Relaxed structures from a DFT study of interstitial N at the 90° Shockley partial in Si (Fd-3m)

They can include metastable forms and reference structures, such as a clean host or a free molecule. Learned potentials proposed many of the starting structures, and made any amorphous part.

The defect in the dipole's cell (NSi576, charge +1), relaxed in r2SCAN:
577
Lattice="18.8602 -18.9094 0.0129 21.0645 18.9094 -0.0214 0 0 15.3992" pbc="T T T"
Si 19.649 -16.148 0.028
Si 21.836 -15.345 0.025
Si 15.073 -12.999 0.025
Si 21.742 -12.988 0.018
Si 17.294 -12.203 0.023
Si 23.926 -12.157 0.013
Si 10.55 -9.879 0.026
Si 17.26 -9.838 0.017
Si 23.898 -9.815 0.006
Si 12.783 -9.061 0.005
Si 19.485 -9.052 0.013
Si 19.513 -6.691 0.011
Si 8.262 -5.889 0.017
Si 15.066 -5.899 0.008
Si 21.741 -5.901 0.005
Si 8.188 -3.514 0.004
Si 15.164 -3.531 0.006
Si 21.846 -3.543 0.007
Si 3.689 -2.759 0.027
Si 17.436 -2.754 0.005
Si 17.733 -0.404 0.013
Si 1.096 0.399 0.041
Si 19.972 0.399 -0.005
Si 20.256 2.748 0.007
Si 34.024 2.709 0.029
Si 7.344 2.793 0.005
Si 13.743 2.901 0.017
Si 22.507 3.542 0.009
Si 36.236 3.548 0.018
Si 15.95 3.616 0.007
Si 29.371 5.796 0.034
Si 22.616 5.9 0.007
Si 16.012 5.953 0.007
Si 31.611 6.624 0.013
Si 18.225 6.714 0.003
Si 24.862 6.671 0.014
Si 24.895 9.039 0.009
Si 18.249 9.059 0.004
Si 20.458 9.85 0.001
Si 27.131 9.818 0.022
Si 13.837 9.859 0.023
Si 13.814 12.206 0.039
Si 20.427 12.205 -0.002
Si 27.107 12.196 0.008
Si 16.026 12.939 -0.014
Si 22.637 12.993 0
Si 22.546 15.351 0
Si 18.121 16.136 -0.007
Si 3.36 -0.399 0.09
Si 7.635 0.429 0.076
Si 29.333 3.385 0.067
Si 13.346 0.618 0.264
Si 11.134 0.621 1.258
Si 31.292 -0.719 1.409
Si 11.719 -3.427 1.809
Si 33.574 -0.576 1.839
Si 10.579 2.873 1.761
Si 18.427 -12.986 1.946
Si 25.03 -12.949 1.923
Si 20.634 -12.195 1.94
Si 13.894 -9.864 1.938
Si 20.597 -9.839 1.935
Si 27.192 -9.798 1.9
Si 16.133 -9.063 1.944
Si 29.412 -9.064 1.915
Si 22.805 -9.04 1.933
Si 16.163 -6.686 1.944
Si 22.829 -6.691 1.929
Si 29.391 -6.732 1.912
Si 9.437 -6.644 1.936
Si 18.409 -5.906 1.938
Si 25.045 -5.909 1.918
Si 11.687 -5.828 1.874
Si 31.537 -5.84 1.938
Si 25.134 -3.559 1.921
Si 18.512 -3.542 1.94
Si 33.81 -2.897 1.94
Si 20.763 -2.751 1.928
Si 27.356 -2.791 1.944
Si 14.054 -2.7 1.909
Si 21.04 -0.4 1.912
Si 27.608 -0.444 1.899
Si 23.314 0.388 1.862
Si 37.724 0.408 1.929
Si 23.616 2.736 1.923
Si 4.084 2.764 1.94
Si 16.963 2.762 1.935
Si 19.19 3.549 1.933
Si 25.911 3.481 1.926
Si 6.234 3.615 1.908
Si 12.711 3.737 1.921
Si 32.729 5.798 1.939
Si 19.296 5.903 1.928
Si 25.988 5.858 1.929
Si 12.734 6.046 1.926
Si 21.52 6.697 1.93
Si 8.348 6.785 1.86
Si 14.944 6.757 1.93
Si 28.271 9.015 1.943
Si 14.947 9.089 1.934
Si 21.557 9.057 1.928
Si 23.783 9.843 1.93
Si 17.153 9.851 1.926
Si 17.123 12.192 1.925
Si 23.76 12.208 1.928
Si 19.315 12.99 1.924
Si 25.984 13.004 1.932
Si 19.223 15.341 1.921
Si 21.408 16.144 1.922
Si 21.094 18.503 1.934
Si 16.335 -16.142 1.956
Si 18.535 -15.342 1.954
Si 13.905 -12.257 1.951
Si 9.433 -9.051 1.95
Si 4.841 -3.538 1.955
Si 31.539 -3.406 2.004
Si 7.063 -2.707 1.962
Si 14.526 -0.371 2.009
Si 4.489 0.416 2.009
Si 16.741 0.407 1.959
Si 32.761 3.381 1.958
Si 28.253 6.61 1.967
Si 6.8 -0.339 2.112
Si 30.411 2.645 2.056
Si 29.717 0.393 2.596
Si 11.233 -0.34 3.464
Si 9.471 3.692 3.696
Si 26.09 -9.062 3.835
Si 26.088 -6.734 3.844
Si 12.791 -6.633 3.83
Si 28.303 -6.025 3.847
Si 21.842 -3.549 3.848
Si 24.069 -2.761 3.844
Si 10.66 -2.649 3.757
Si 24.278 -0.408 3.827
Si 36.657 -0.407 3.845
Si 26.497 0.361 3.79
Si 34.391 0.384 3.817
Si 13.684 2.788 3.825
Si 22.518 3.54 3.846
Si 22.627 5.903 3.849
Si 9.452 6.019 3.761
Si 24.874 6.679 3.848
Si 11.643 6.789 3.844
Si 18.239 9.041 3.847
Si 11.636 9.113 3.845
Si 24.912 9.055 3.849
Si 13.833 9.891 3.833
Si 13.808 12.242 3.838
Si 20.419 12.194 3.849
Si 22.529 15.34 3.847
Si 19.656 -16.144 3.879
Si 21.841 -15.339 3.876
Si 15.078 -12.999 3.872
Si 21.738 -12.989 3.866
Si 17.3 -12.206 3.87
Si 23.93 -12.189 3.858
Si 10.549 -9.874 3.873
Si 17.266 -9.843 3.864
Si 23.891 -9.846 3.854
Si 19.489 -9.057 3.86
Si 12.777 -9.033 3.855
Si 19.517 -6.697 3.857
Si 15.052 -5.869 3.867
Si 21.741 -5.904 3.853
Si 8.325 -5.809 3.87
Si 28.328 -3.718 3.855
Si 34.844 -3.622 3.9
Si 15.123 -3.492 3.871
Si 8.314 -3.392 3.859
Si 3.665 -2.768 3.871
Si 17.416 -2.74 3.866
Si 3.345 -0.406 3.877
Si 17.715 -0.389 3.919
Si 1.113 0.406 3.858
Si 13.429 0.429 3.901
Si 19.985 0.398 3.868
Si 20.267 2.749 3.854
Si 26.983 2.689 3.889
Si 34.017 2.731 3.868
Si 7.299 2.897 3.86
Si 36.238 3.549 3.856
Si 15.898 3.563 3.854
Si 29.36 5.816 3.926
Si 15.989 5.917 3.851
Si 31.612 6.631 3.87
Si 18.207 6.691 3.85
Si 20.448 9.838 3.852
Si 27.153 9.851 3.859
Si 27.151 12.245 3.851
Si 16.025 12.956 3.858
Si 22.627 12.983 3.85
Si 18.131 16.147 3.852
Si 29.328 3.412 4.009
Si 30.439 -2.795 4.052
Si 7.709 0.606 4.128
Si 29.833 -0.591 4.731
Si 9.911 0.612 5.127
Si 27.61 -0.617 5.587
Si 10.447 2.858 5.627
Si 11.709 -3.435 5.742
Si 8.357 6.753 5.712
Si 16.318 -16.148 5.809
Si 18.523 -15.351 5.805
Si 18.42 -12.994 5.799
Si 25.024 -12.942 5.797
Si 13.948 -12.201 5.797
Si 20.627 -12.205 5.794
Si 20.586 -9.851 5.788
Si 13.917 -9.827 5.779
Si 27.193 -9.824 5.755
Si 9.43 -9.052 5.799
Si 22.793 -9.06 5.779
Si 29.397 -9.058 5.785
Si 16.152 -9.045 5.787
Si 9.435 -6.65 5.793
Si 16.178 -6.679 5.781
Si 22.807 -6.716 5.78
Si 29.394 -6.736 5.789
Si 31.596 -5.985 5.817
Si 18.421 -5.903 5.781
Si 25.016 -5.949 5.772
Si 11.681 -5.833 5.769
Si 4.827 -3.557 5.786
Si 25.07 -3.618 5.776
Si 18.525 -3.544 5.779
Si 27.277 -2.908 5.77
Si 20.774 -2.75 5.776
Si 33.718 -2.795 5.79
Si 7.034 -2.711 5.776
Si 14.015 -2.693 5.819
Si 21.046 -0.4 5.788
Si 33.433 -0.435 5.762
Si 4.325 0.407 5.83
Si 16.583 0.413 5.844
Si 23.28 0.406 5.769
Si 37.754 0.408 5.757
Si 4.084 2.772 5.789
Si 16.949 2.756 5.781
Si 23.591 2.753 5.782
Si 19.185 3.541 5.776
Si 25.866 3.527 5.788
Si 32.873 3.524 5.817
Si 6.24 3.632 5.804
Si 12.659 3.593 5.751
Si 12.702 5.94 5.753
Si 19.294 5.9 5.774
Si 25.969 5.892 5.784
Si 32.791 5.892 5.793
Si 14.906 6.728 5.762
Si 21.522 6.688 5.775
Si 28.226 6.659 5.819
Si 21.557 9.048 5.774
Si 28.259 9.045 5.793
Si 14.923 9.078 5.76
Si 17.145 9.818 5.771
Si 23.784 9.83 5.776
Si 17.124 12.155 5.77
Si 23.756 12.195 5.772
Si 19.311 12.985 5.771
Si 25.978 12.986 5.776
Si 19.233 15.341 5.775
Si 21.42 16.144 5.777
Si 21.142 18.51 5.771
Si 31.586 -3.667 5.876
Si 6.533 -0.375 5.887
Si 14.262 -0.331 5.947
Si 30.649 2.696 5.923
Si 31.265 0.403 6.24
Si 9.816 -0.372 7.312
Si 10.41 -2.682 7.6
Si 24.401 -0.408 7.648
Si 26.699 0.345 7.563
Si 34.529 0.367 7.649
Si 9.466 3.678 7.588
Si 9.442 6.001 7.638
Si 19.651 -16.149 7.732
Si 21.837 -15.346 7.727
Si 15.076 -12.995 7.727
Si 21.742 -12.989 7.719
Si 17.297 -12.201 7.725
Si 23.925 -12.16 7.714
Si 10.549 -9.867 7.728
Si 17.261 -9.836 7.718
Si 23.897 -9.819 7.707
Si 12.785 -9.053 7.706
Si 19.486 -9.052 7.714
Si 26.104 -9.038 7.681
Si 12.813 -6.668 7.681
Si 19.511 -6.691 7.712
Si 26.122 -6.699 7.693
Si 8.262 -5.888 7.717
Si 15.067 -5.895 7.709
Si 21.738 -5.903 7.706
Si 28.335 -5.933 7.71
Si 28.383 -3.589 7.721
Si 34.824 -3.637 7.686
Si 8.189 -3.514 7.704
Si 15.164 -3.528 7.706
Si 21.838 -3.544 7.706
Si 3.692 -2.762 7.727
Si 17.435 -2.752 7.704
Si 24.07 -2.754 7.697
Si 17.73 -0.401 7.713
Si 36.74 -0.413 7.687
Si 19.967 0.401 7.695
Si 27.01 2.699 7.678
Si 34.027 2.704 7.739
Si 7.343 2.791 7.704
Si 20.254 2.75 7.706
Si 13.742 2.902 7.713
Si 22.504 3.545 7.708
Si 15.948 3.621 7.698
Si 36.235 3.55 7.723
Si 29.358 5.834 7.733
Si 22.615 5.902 7.706
Si 16.008 5.961 7.691
Si 31.609 6.642 7.715
Si 11.645 6.744 7.676
Si 18.225 6.711 7.7
Si 24.86 6.675 7.713
Si 24.894 9.041 7.708
Si 11.643 9.065 7.678
Si 18.249 9.055 7.699
Si 13.848 9.828 7.705
Si 20.457 9.847 7.698
Si 27.131 9.817 7.724
Si 13.831 12.157 7.723
Si 20.428 12.201 7.696
Si 27.108 12.195 7.709
Si 16.026 12.939 7.684
Si 22.638 12.99 7.699
Si 22.551 15.348 7.7
Si 18.119 16.133 7.694
Si 30.596 -2.844 7.827
Si 3.368 -0.401 7.795
Si 1.11 0.399 7.754
Si 7.633 0.427 7.776
Si 29.323 3.442 7.765
Si 13.348 0.618 7.962
Si 31.162 -0.617 8.378
Si 11.136 0.619 8.957
Si 33.35 -0.615 9.404
Si 11.719 -3.426 9.51
Si 10.579 2.871 9.46
Si 18.425 -12.989 9.647
Si 25.025 -12.96 9.624
Si 13.897 -12.259 9.65
Si 20.631 -12.198 9.642
Si 13.891 -9.866 9.638
Si 20.594 -9.843 9.635
Si 27.183 -9.822 9.601
Si 16.13 -9.064 9.645
Si 29.401 -9.102 9.614
Si 22.801 -9.044 9.633
Si 29.397 -6.785 9.614
Si 16.161 -6.687 9.644
Si 22.825 -6.694 9.628
Si 9.436 -6.643 9.639
Si 18.406 -5.907 9.638
Si 25.039 -5.912 9.616
Si 11.686 -5.827 9.576
Si 25.126 -3.561 9.619
Si 18.507 -3.542 9.64
Si 33.758 -2.907 9.628
Si 20.756 -2.751 9.628
Si 27.342 -2.79 9.642
Si 14.055 -2.698 9.61
Si 21.026 -0.398 9.619
Si 27.574 -0.431 9.568
Si 23.29 0.395 9.574
Si 37.723 0.401 9.635
Si 23.611 2.741 9.623
Si 4.081 2.759 9.641
Si 16.96 2.77 9.633
Si 32.734 3.379 9.649
Si 19.189 3.549 9.634
Si 25.905 3.492 9.626
Si 6.231 3.607 9.609
Si 12.711 3.735 9.62
Si 32.721 5.794 9.635
Si 19.294 5.904 9.628
Si 25.985 5.866 9.63
Si 12.734 6.042 9.625
Si 14.949 6.743 9.625
Si 21.519 6.697 9.631
Si 8.342 6.766 9.559
Si 14.955 9.069 9.628
Si 21.555 9.056 9.628
Si 17.156 9.844 9.623
Si 23.782 9.841 9.631
Si 17.126 12.185 9.619
Si 23.76 12.206 9.629
Si 19.317 12.986 9.622
Si 25.984 13.001 9.634
Si 19.227 15.336 9.616
Si 21.411 16.14 9.621
Si 21.094 18.499 9.64
Si 16.331 -16.149 9.659
Si 18.531 -15.345 9.656
Si 9.431 -9.049 9.655
Si 31.592 -6.03 9.684
Si 31.587 -3.714 9.73
Si 4.842 -3.541 9.657
Si 7.064 -2.709 9.663
Si 14.526 -0.368 9.71
Si 4.491 0.413 9.714
Si 16.741 0.412 9.661
Si 30.378 2.654 9.744
Si 28.251 6.612 9.681
Si 28.269 9.015 9.652
Si 6.802 -0.341 9.815
Si 29.768 0.357 9.938
Si 11.234 -0.34 11.165
Si 34.271 0.332 11.409
Si 9.47 3.685 11.396
Si 26.082 -9.076 11.532
Si 26.078 -6.752 11.539
Si 12.789 -6.638 11.531
Si 28.292 -6.059 11.531
Si 28.313 -3.758 11.539
Si 21.834 -3.551 11.547
Si 24.058 -2.759 11.536
Si 10.66 -2.648 11.458
Si 24.282 -0.407 11.524
Si 36.581 -0.421 11.504
Si 26.5 0.368 11.474
Si 33.987 2.693 11.548
Si 13.684 2.789 11.527
Si 9.45 6.009 11.462
Si 11.642 6.775 11.547
Si 18.238 9.04 11.548
Si 11.637 9.094 11.548
Si 20.418 12.193 11.55
Si 22.529 15.338 11.547
Si 18.127 16.142 11.539
Si 19.653 -16.148 11.579
Si 21.838 -15.344 11.577
Si 15.064 -13.018 11.569
Si 21.734 -12.994 11.566
Si 17.287 -12.217 11.569
Si 23.926 -12.197 11.558
Si 10.546 -9.885 11.574
Si 17.259 -9.852 11.564
Si 23.884 -9.855 11.553
Si 19.484 -9.062 11.56
Si 12.773 -9.04 11.555
Si 19.512 -6.702 11.556
Si 15.049 -5.872 11.568
Si 21.736 -5.906 11.551
Si 8.325 -5.809 11.572
Si 34.843 -3.627 11.566
Si 15.122 -3.493 11.572
Si 8.314 -3.393 11.561
Si 30.451 -2.906 11.633
Si 3.664 -2.77 11.571
Si 17.414 -2.739 11.567
Si 3.341 -0.409 11.581
Si 17.713 -0.387 11.623
Si 1.108 0.402 11.562
Si 13.429 0.431 11.602
Si 19.985 0.399 11.578
Si 20.266 2.75 11.557
Si 26.979 2.69 11.582
Si 7.298 2.893 11.56
Si 22.518 3.541 11.551
Si 36.211 3.527 11.551
Si 15.898 3.565 11.558
Si 29.359 5.784 11.637
Si 15.988 5.919 11.557
Si 22.626 5.904 11.552
Si 31.603 6.615 11.57
Si 18.207 6.691 11.552
Si 24.874 6.679 11.553
Si 24.911 9.054 11.553
Si 13.857 9.812 11.56
Si 20.446 9.837 11.553
Si 27.152 9.849 11.566
Si 13.849 12.13 11.572
Si 27.15 12.243 11.555
Si 16.029 12.944 11.553
Si 22.626 12.982 11.551
Si 29.324 3.371 11.722
Si 7.71 0.603 11.829
Si 29.871 -0.659 12.063
Si 9.912 0.611 12.829
Si 27.7 -0.622 13.201
Si 10.448 2.857 13.33
Si 11.709 -3.437 13.443
Si 27.275 -2.899 13.431
Si 33.423 -0.469 13.426
Si 37.7 0.395 13.427
Si 8.356 6.75 13.412
Si 16.306 -16.156 13.499
Si 18.514 -15.357 13.502
Si 18.415 -12.999 13.497
Si 25.024 -12.944 13.497
Si 13.924 -12.235 13.494
Si 20.623 -12.208 13.493
Si 13.905 -9.852 13.478
Si 20.584 -9.853 13.488
Si 27.19 -9.828 13.453
Si 9.43 -9.058 13.499
Si 16.141 -9.059 13.486
Si 22.791 -9.061 13.478
Si 29.395 -9.066 13.483
Si 9.435 -6.654 13.493
Si 16.172 -6.688 13.481
Si 22.806 -6.715 13.477
Si 29.387 -6.745 13.478
Si 31.597 -6.023 13.498
Si 18.417 -5.908 13.481
Si 25.015 -5.944 13.462
Si 11.68 -5.836 13.469
Si 31.616 -3.711 13.481
Si 4.825 -3.556 13.487
Si 25.067 -3.61 13.463
Si 18.524 -3.547 13.479
Si 20.774 -2.752 13.477
Si 33.739 -2.816 13.469
Si 7.032 -2.711 13.477
Si 14.014 -2.694 13.52
Si 21.06 -0.402 13.493
Si 4.326 0.407 13.53
Si 16.581 0.414 13.547
Si 23.302 0.4 13.477
Si 23.597 2.75 13.485
Si 4.084 2.771 13.489
Si 16.949 2.757 13.484
Si 32.825 3.443 13.506
Si 19.185 3.542 13.478
Si 25.873 3.519 13.489
Si 6.24 3.631 13.504
Si 12.659 3.592 13.454
Si 32.763 5.833 13.487
Si 12.702 5.938 13.459
Si 19.293 5.901 13.477
Si 25.973 5.884 13.488
Si 28.233 6.642 13.524
Si 14.911 6.714 13.484
Si 21.522 6.688 13.477
Si 21.556 9.048 13.476
Si 28.262 9.033 13.498
Si 14.931 9.057 13.496
Si 17.145 9.818 13.475
Si 23.783 9.83 13.478
Si 17.126 12.157 13.469
Si 23.755 12.195 13.474
Si 19.311 12.987 13.473
Si 25.976 12.988 13.477
Si 19.229 15.343 13.468
Si 21.416 16.145 13.473
Si 21.109 18.507 13.462
Si 6.533 -0.375 13.588
Si 14.26 -0.331 13.648
Si 30.615 2.517 13.644
Si 31.175 0.109 13.776
Si 9.817 -0.372 15.013
N 30.782 -0.93 15.171
Si 26.795 0.323 15.238
Si 10.409 -2.682 15.3
Si 30.533 -2.698 15.269
Si 24.46 -0.414 15.342
Si 34.496 0.379 15.318
Si 9.467 3.682 15.288
Si 9.442 6.006 15.34
Si 26.106 -9.03 15.377
Si 12.812 -6.673 15.379
Si 26.118 -6.689 15.385
Si 28.331 -5.92 15.392
Si 28.362 -3.572 15.393
Si 34.831 -3.641 15.377
Si 24.083 -2.753 15.394
Si 36.719 -0.411 15.385
Si 27.019 2.681 15.379
Si 11.645 6.751 15.379
Si 11.641 9.076 15.382
